Relaxed structures: Cmcm AgCuS(010) on I4/mmm SrO2(001)

2 cells of AgCuS(010) on 5 of SrO2(001), with [001] along [120]; the film is strained by +0.4% and −2.6% in the plane and +0.8% along its normal. The learned potential PET-MAD placed the film on the substrate, for up to three pairs of terminations. DFT then relaxed up to 6 Å on each side of the interface, with the rest of the substrate held and the rest of the film rigid, and the same atoms of each slab alone.

The interface (28 Ag, 28 Cu, 60 O, 28 S and 30 Sr atoms), relaxed in r2SCAN+rVV10:
174
Lattice="3.5317 7.0633 0 -7.0633 3.5317 0 0 0 57.6" pbc="T T F"
O -3.536 3.525 6.987
O -0.004 3.525 6.987
O -3.536 7.056 6.987
O -0.004 7.056 6.987
O 3.528 7.056 6.987
Sr -1.77 1.759 7.785
Sr -5.301 5.291 7.785
Sr -1.77 5.291 7.785
Sr 1.762 5.291 7.785
Sr -1.77 8.822 7.785
O -3.535 3.525 8.495
O -0.003 3.525 8.495
O -3.535 7.057 8.495
O -0.003 7.057 8.495
O 3.528 7.057 8.495
O -1.775 1.771 10.339
O -5.307 5.303 10.339
O -1.775 5.303 10.339
O 1.756 5.303 10.339
O -1.775 8.835 10.339
Sr -3.536 3.532 11.09
Sr -0.005 3.532 11.09
Sr -3.536 7.064 11.09
Sr -0.005 7.064 11.09
Sr 3.527 7.064 11.09
O -1.766 1.766 11.83
O -5.298 5.298 11.83
O -1.766 5.298 11.83
O 1.766 5.298 11.83
O -1.766 8.829 11.83
O 0 0 13.652
O -3.532 3.532 13.652
O 0 3.532 13.652
O -3.532 7.063 13.652
O 0 7.063 13.652
Sr -1.766 1.766 14.401
Sr -5.298 5.298 14.401
Sr -1.766 5.298 14.401
Sr 1.766 5.298 14.401
Sr -1.766 8.829 14.401
O 0 0 15.15
O -3.532 3.532 15.15
O 0 3.532 15.15
O -3.532 7.063 15.15
O 0 7.063 15.15
O -1.766 1.766 16.972
O -5.298 5.298 16.972
O -1.766 5.298 16.972
O 1.766 5.298 16.972
O -1.766 8.829 16.972
Sr 0 0 17.721
Sr -3.532 3.532 17.721
Sr 0 3.532 17.721
Sr -3.532 7.063 17.721
Sr 0 7.063 17.721
O -1.766 1.766 18.47
O -5.298 5.298 18.47
O -1.766 5.298 18.47
O 1.766 5.298 18.47
O -1.766 8.829 18.47
O 0 0 20.292
O -3.532 3.532 20.292
O 0 3.532 20.292
O -3.532 7.063 20.292
O 0 7.063 20.292
Sr -1.766 1.766 21.038
Sr -5.3 5.295 21.041
Sr -1.77 5.295 21.036
Sr 1.769 5.3 21.036
Sr -1.764 8.831 21.041
O -3.534 3.541 21.78
O 0.009 3.55 21.778
O -0.009 7.045 21.778
O -3.532 7.063 21.778
O -3.531 10.586 21.78
O -1.769 1.767 23.548
O -5.288 5.312 23.61
O -1.78 8.814 23.608
O -1.766 5.298 23.662
O 1.762 5.297 23.662
Sr 0.002 0.008 24.339
Sr -3.538 3.524 24.34
Sr -0.007 3.527 24.302
Sr -3.534 7.063 24.302
Sr 0.003 7.068 24.302
O -1.768 1.766 25.042
O -5.283 5.315 25.111
O -1.785 8.811 25.108
O -1.759 5.3 25.168
O 1.755 5.296 25.168
S -0.044 0.789 27.409
S -3.528 2.724 27.408
Cu -1.788 1.753 28.359
Cu -5.32 3.519 28.438
Ag 0.857 2.596 28.733
Ag -0.902 7.975 28.724
Ag -2.655 4.434 28.834
Ag 2.605 6.136 28.824
Cu -0.031 5.272 29.369
Cu -3.563 7.038 29.459
S 1.697 4.345 30.198
S -1.74 6.237 30.197
S -1.793 1.749 30.751
S -5.325 3.515 30.778
Cu -0.024 0.89 31.836
Cu -3.561 2.614 31.836
Ag -0.961 3.5 32.229
Ag -4.421 5.235 32.236
Ag 0.909 7.074 32.248
Ag -2.691 8.87 32.254
Cu 1.722 4.37 32.522
Cu -1.773 6.201 32.521
S -0.027 5.282 33.595
S -3.559 7.047 33.595
S -0.029 0.867 34.145
S -3.56 2.633 34.145
Cu -1.794 1.75 35.247
Cu -5.326 3.516 35.247
Ag 0.855 2.633 35.561
Ag -2.676 4.399 35.561
Ag 2.621 6.166 35.565
Ag -0.911 7.932 35.565
Cu -0.028 5.283 35.879
Cu -3.559 7.049 35.879
S 1.739 4.399 36.981
S -1.793 6.164 36.981
S -1.794 1.75 37.531
S -5.326 3.516 37.531
Cu -0.028 0.868 38.634
Cu -3.56 2.633 38.634
Ag -0.911 3.516 38.948
Ag -4.442 5.282 38.948
Ag 0.855 7.049 38.951
Ag -2.677 8.815 38.951
Cu 1.738 4.4 39.266
Cu -1.794 6.166 39.266
S -0.027 5.282 40.368
S -3.559 7.047 40.368
S -0.029 0.867 40.918
S -3.56 2.633 40.918
Cu -1.794 1.75 42.021
Cu -5.326 3.516 42.021
Ag 0.855 2.633 42.334
Ag -2.676 4.399 42.334
Ag 2.621 6.166 42.338
Ag -0.911 7.932 42.338
Cu -0.028 5.283 42.653
Cu -3.559 7.049 42.653
S 1.739 4.399 43.755
S -1.793 6.164 43.755
S -1.794 1.75 44.305
S -5.326 3.516 44.305
Cu -0.031 0.865 45.393
Cu -3.562 2.631 45.393
Ag -0.896 3.544 45.676
Ag -4.428 5.31 45.676
Ag 0.839 7.019 45.677
Ag -2.693 8.785 45.677
Cu 1.738 4.397 46.055
Cu -1.794 6.163 46.055
S -0.027 5.281 47.149
S -3.558 7.047 47.149
S -0.026 0.879 47.728
S -3.558 2.645 47.728
Cu -1.805 1.736 48.487
Cu -5.337 3.502 48.487
Ag 0.88 2.685 49.097
Ag -2.652 4.451 49.097
Ag 2.593 6.126 49.091
Ag -0.938 7.892 49.091
Cu -0.028 5.288 49.52
Cu -3.56 7.054 49.52
S 1.74 4.408 50.564
S -1.792 6.174 50.564

The strained slab of Cmcm AgCuS(010) alone (28 Ag, 28 Cu and 28 S atoms), relaxed in r2SCAN+rVV10:
84
Lattice="3.5317 7.0633 0 -7.0633 3.5317 0 0 0 38.4" pbc="T T F"
S -0.004 0.976 7.61
S -3.535 2.739 7.606
Cu -1.86 1.68 8.595
Cu -5.269 3.688 8.601
Ag 2.841 6.14 8.961
Ag -1.119 8.118 8.954
Ag 0.7 2.73 9.12
Ag -2.555 4.357 9.115
Cu -3.481 7.3 10.287
S 1.573 4.585 10.38
S -1.62 6.181 10.378
Cu 0.644 6.72 10.479
S -1.858 1.649 11.015
S -5.319 3.557 10.996
Cu -0.012 0.905 12.073
Cu -3.56 2.681 12.071
Ag -0.905 3.553 12.314
Ag -4.414 5.356 12.322
Ag -2.651 8.885 12.511
Cu 1.765 4.457 12.676
Cu -1.758 6.226 12.682
Ag 0.982 7.333 13.086
S -0.034 5.277 13.851
S -3.565 7.043 13.851
S -0.035 0.863 14.401
S -3.567 2.629 14.401
Cu -1.801 1.746 15.504
Cu -5.333 3.512 15.504
Ag 0.848 2.629 15.817
Ag -2.683 4.395 15.817
Ag 2.614 6.162 15.821
Ag -0.918 7.928 15.821
Cu -0.034 5.278 16.136
Cu -3.566 7.044 16.136
S 1.732 4.394 17.238
S -1.8 6.16 17.238
S -1.801 1.746 17.788
S -5.333 3.512 17.788
Cu -0.035 0.863 18.89
Cu -3.567 2.629 18.89
Ag -0.917 3.512 19.204
Ag -4.449 5.278 19.204
Ag 0.848 7.045 19.207
Ag -2.684 8.811 19.207
Cu 1.731 4.396 19.522
Cu -1.8 6.161 19.522
S -0.034 5.277 20.625
S -3.565 7.043 20.625
S -0.035 0.863 21.174
S -3.567 2.629 21.174
Cu -1.801 1.746 22.277
Cu -5.333 3.512 22.277
Ag 0.848 2.629 22.591
Ag -2.683 4.395 22.591
Ag 2.614 6.162 22.594
Ag -0.918 7.928 22.594
Cu -0.034 5.278 22.909
Cu -3.566 7.044 22.909
S 1.732 4.394 24.011
S -1.8 6.16 24.011
S -1.801 1.746 24.561
S -5.333 3.512 24.561
Cu -0.037 0.861 25.649
Cu -3.569 2.626 25.649
Ag -0.903 3.54 25.933
Ag -4.434 5.306 25.933
Ag 0.832 7.015 25.933
Ag -2.7 8.781 25.933
Cu 1.731 4.393 26.311
Cu -1.801 6.159 26.311
S -0.033 5.277 27.405
S -3.565 7.043 27.405
S -0.033 0.875 27.984
S -3.564 2.641 27.984
Cu -1.812 1.732 28.744
Cu -5.343 3.498 28.744
Ag 2.587 6.122 29.347
Ag -0.945 7.888 29.347
Ag 0.873 2.68 29.353
Ag -2.659 4.446 29.353
Cu -0.035 5.283 29.776
Cu -3.567 7.049 29.776
S 1.733 4.403 30.821
S -1.799 6.169 30.821
